Relaxed structures from a DFT study of a stack of amorphous SiO2 between TiN(001) electrodes with 1.7 more O per nm²

They can include metastable forms and reference structures, such as a clean host or a free molecule. Learned potentials proposed many of the starting structures, and made any amorphous part.

A periodic cell (N65O92Si44Ti65), relaxed in r2SCAN:
266
Lattice="10.79 0 0 0 10.79 0 -0.142 -1.2255 29.3194" pbc="T T T"
N 3.229 2.694 0.043
N 4.898 5.167 0.033
N 2.39 6.886 0.028
Ti 4.426 7.314 0.047
N 4.001 9.331 0.04
N 1.545 0.212 0.109
Ti 3.625 0.566 0.089
N 5.739 1.03 0.112
Ti 7.823 1.385 0.123
N 9.924 1.861 0.098
Ti 9.576 3.958 0.089
N 0.772 4.349 0.057
N 9.029 6.034 0.146
N 6.579 7.703 0.105
N 10.682 8.519 0.131
N 8.244 10.178 0.053
Ti 1.194 2.281 0.195
Ti 2.814 4.763 0.156
Ti 8.641 8.121 0.21
Ti 10.284 10.605 0.219
N 3.66 0.62 2.145
N 5.335 3.119 2.115
N 9.453 3.945 2.148
N 2.828 4.781 2.137
Ti 4.934 5.184 2.129
N 6.976 5.598 2.119
N 4.472 7.258 2.133
Ti 4.039 9.335 2.15
N 6.134 9.754 2.142
Ti 1.594 0.155 2.202
Ti 5.728 1.041 2.157
N 7.801 1.468 2.151
Ti 9.87 1.898 2.204
N 1.179 2.284 2.163
Ti 3.305 2.695 2.152
Ti 0.717 4.395 2.189
Ti 9.037 5.988 2.191
N 0.332 6.436 2.154
Ti 2.41 6.902 2.165
Ti 6.522 7.655 2.181
N 8.632 8.095 2.189
Ti 10.757 8.483 2.216
N 1.989 8.924 2.153
Ti 8.195 10.19 2.198
N 10.288 10.585 2.195
Ti 7.378 3.537 2.269
Ti 3.669 0.627 4.23
N 1.587 0.202 4.293
N 5.72 1.034 4.271
Ti 7.79 1.431 4.296
N 9.881 1.871 4.315
Ti 1.184 2.283 4.309
N 3.242 2.698 4.262
Ti 5.289 3.12 4.31
N 7.391 3.539 4.284
Ti 9.481 3.959 4.26
N 0.751 4.368 4.294
Ti 2.825 4.779 4.251
N 4.896 5.193 4.26
Ti 6.953 5.62 4.255
N 9.045 6.018 4.302
Ti 0.339 6.438 4.299
N 2.4 6.86 4.281
Ti 4.473 7.265 4.277
N 6.547 7.685 4.29
Ti 8.63 8.094 4.312
N 10.716 8.493 4.299
N 4.063 9.343 4.282
Ti 6.149 9.745 4.29
N 8.211 10.16 4.298
Ti 10.282 10.563 4.298
Ti 1.988 8.925 4.359
Ti 9.874 1.884 6.349
N 10.289 -0.215 6.419
Ti 1.615 0.201 6.405
N 3.661 0.638 6.434
Ti 5.716 1.034 6.385
N 7.802 1.461 6.429
N 1.155 2.282 6.377
Ti 3.209 2.685 6.355
N 5.316 3.128 6.397
Ti 7.431 3.567 6.393
Ti 0.688 4.363 6.41
N 2.817 4.779 6.404
Ti 4.928 5.215 6.388
N 6.968 5.604 6.442
Ti 9.02 5.967 6.412
Ti 2.416 6.858 6.395
N 4.473 7.274 6.423
Ti 6.535 7.656 6.393
N 8.629 8.076 6.413
Ti 10.714 8.485 6.401
N 1.999 8.922 6.442
Ti 4.079 9.371 6.408
N 6.143 9.751 6.418
Ti 8.196 10.166 6.393
N 9.458 3.925 6.468
N 0.326 6.425 6.455
Ti 7.737 1.435 8.421
Ti 1.255 2.285 8.392
N 3.228 2.737 8.393
Ti 5.287 3.139 8.369
N 0.725 4.305 8.447
Ti 2.84 4.769 8.424
Ti 8.618 8.057 8.407
Ti 10.263 10.436 8.436
N 1.594 0.199 8.486
N 5.746 1.066 8.52
N 7.376 3.542 8.518
N 4.875 5.202 8.53
N 9.024 6.024 8.547
N 2.438 6.849 8.501
Ti 4.464 7.276 8.46
N 6.542 7.672 8.453
N 10.7 8.477 8.547
Ti 2.006 8.948 8.461
N 4.062 9.4 8.497
N 8.229 10.16 8.481
Ti 0.369 6.438 8.644
Ti 6.162 9.77 8.576
Ti 3.705 0.698 8.714
Ti 9.384 4.087 8.826
Ti 6.897 5.634 8.762
N 9.821 1.771 9.025
O 6.338 9.617 10.443
O 1.151 2.083 10.527
O 0.623 6.073 10.471
O 3.644 1.42 10.579
Si 10.424 1.454 10.597
O 6.818 5.835 10.629
O 10.493 -0.22 10.682
O 9.328 4.144 10.73
O 2.647 4.09 10.866
O 4.164 8.032 10.904
O 1.762 8.781 10.93
Si 2.61 2.445 11.238
Si 1.526 5.204 11.46
Si 5.441 8.93 11.529
Si 0.662 9.711 11.71
O 8.536 7.535 11.793
Si 2.833 7.859 11.834
O 9.855 2.013 12
Si 7.156 6.643 11.957
Si 9.879 3.659 12.162
O 2.458 6.336 12.165
O 0.576 4.299 12.408
O 6.098 7.765 12.42
O 4.915 10.079 12.539
O 1.402 0.035 12.558
O 10.685 8.715 12.676
O 2.517 2.281 12.865
Si 9.359 7.946 13.13
O 7.286 5.721 13.286
O 3.015 8.544 13.293
O 9.106 3.956 13.556
Si 2.028 0.978 13.706
Si 4.066 9.669 13.845
O 9.727 6.542 13.862
Si 8.607 5.374 14.143
O 8.567 8.927 14.157
O 3.271 0.181 14.38
O 0.898 1.232 14.83
O 5.035 9.036 14.954
O 8.322 5.423 15.735
Si 8.733 9.242 15.751
O 9.996 -0.524 15.976
Si 0.424 0.552 16.239
O 7.238 9.694 16.307
O 9.212 7.863 16.442
Si 5.664 9.181 16.431
Si 9.116 6.307 16.848
O 1.835 0.074 16.921
O 10.543 5.582 17.082
O 4.547 -0.678 17.207
O 10.537 1.661 17.185
O 5.698 7.723 17.163
Si 3.029 -0.546 17.841
O 2.4 8.765 18.114
O 8.409 6.323 18.295
O 1.889 6.085 18.357
Si 0.525 5.209 18.466
Si 10.548 2.195 18.704
O 0.581 3.6 18.652
Si 5.601 7.319 18.735
O 6.067 5.77 18.958
Si 2.531 7.429 19.003
O 3.295 0.355 19.178
O 8.999 2.274 19.224
O 4.094 7.24 19.278
O 6.312 8.584 19.51
O 0.548 1.139 19.642
O 6.908 0.522 19.734
O 10.458 5.704 19.762
Si 8.943 6.255 19.823
O 6.649 3.172 19.951
Si 7.69 1.914 20.136
Si 6.47 4.78 20.189
O 1.839 7.714 20.446
O 8.97 7.715 20.453
Si 6.374 9.921 20.457
O 7.939 5.296 20.661
Si 3.484 0.269 20.799
O 10.15 -0.84 20.92
O 2.467 5.176 20.946
O 4.857 -0.609 21.038
Si 0.514 0.294 21.026
O 2.017 -0.277 21.312
O 5.299 5.023 21.274
Si 9.022 8.934 21.49
Si 2.012 6.628 21.626
O 7.528 9.579 21.567
O 3.691 1.647 21.657
O 8.194 1.698 21.675
Si 3.829 5.173 21.896
O 0.021 1.292 22.2
O 0.708 6.659 22.525
O 3.433 6.667 22.49
Si 9.356 1.655 22.813
O 9.506 8.394 22.938
O 3.641 3.998 22.953
Si 3.687 2.399 23.103
O 9.143 5.822 23.173
O 9.508 3.158 23.381
Si 10.211 7.014 23.424
O 7.097 4.086 23.708
O 5.144 2.155 23.83
O 2.327 2.069 23.94
Si 8.676 4.451 23.886
O 9.038 0.559 23.994
Si 6.123 3.156 24.646
O -0.031 7.195 24.936
O 3.878 0.129 25.108
O 1.781 9.206 25.052
Si 1.439 2.175 25.292
O 9.066 4.715 25.425
Si 9.697 0.213 25.463
O 0.312 1.03 25.454
O 0.675 3.573 25.524
O 5.14 4.155 25.469
O 4.144 8.238 25.523
O 6.293 6.593 25.578
O 7.134 2.414 25.668
Si 3.223 9.531 25.679
Si 0.559 8.42 25.826
O 10.105 9.488 25.883
Si 10.217 4.155 26.397
Si 5.799 5.263 26.426
Si 5.295 7.575 26.424
O 2.495 1.963 26.521
O 8.618 0.618 26.622
Si 3.743 0.922 26.567
Si 7.962 2.084 27.02
O 3.24 -0.563 27.236
O 9.396 2.951 27.212
O 4.643 6.199 27.228
O 1.225 7.967 27.223
O 4.994 1.583 27.254
O 6.884 4.619 27.377
O -0.01 5.223 27.416
O 5.992 8.605 27.387
N 7.378 2.122 28.658
Ti 1.719 7.724 29.054
Ti 5.107 1.85 29.172
Ti 6.833 4.496 29.278
Ti 0.188 5.243 29.276
Ti 6.058 8.533 29.289
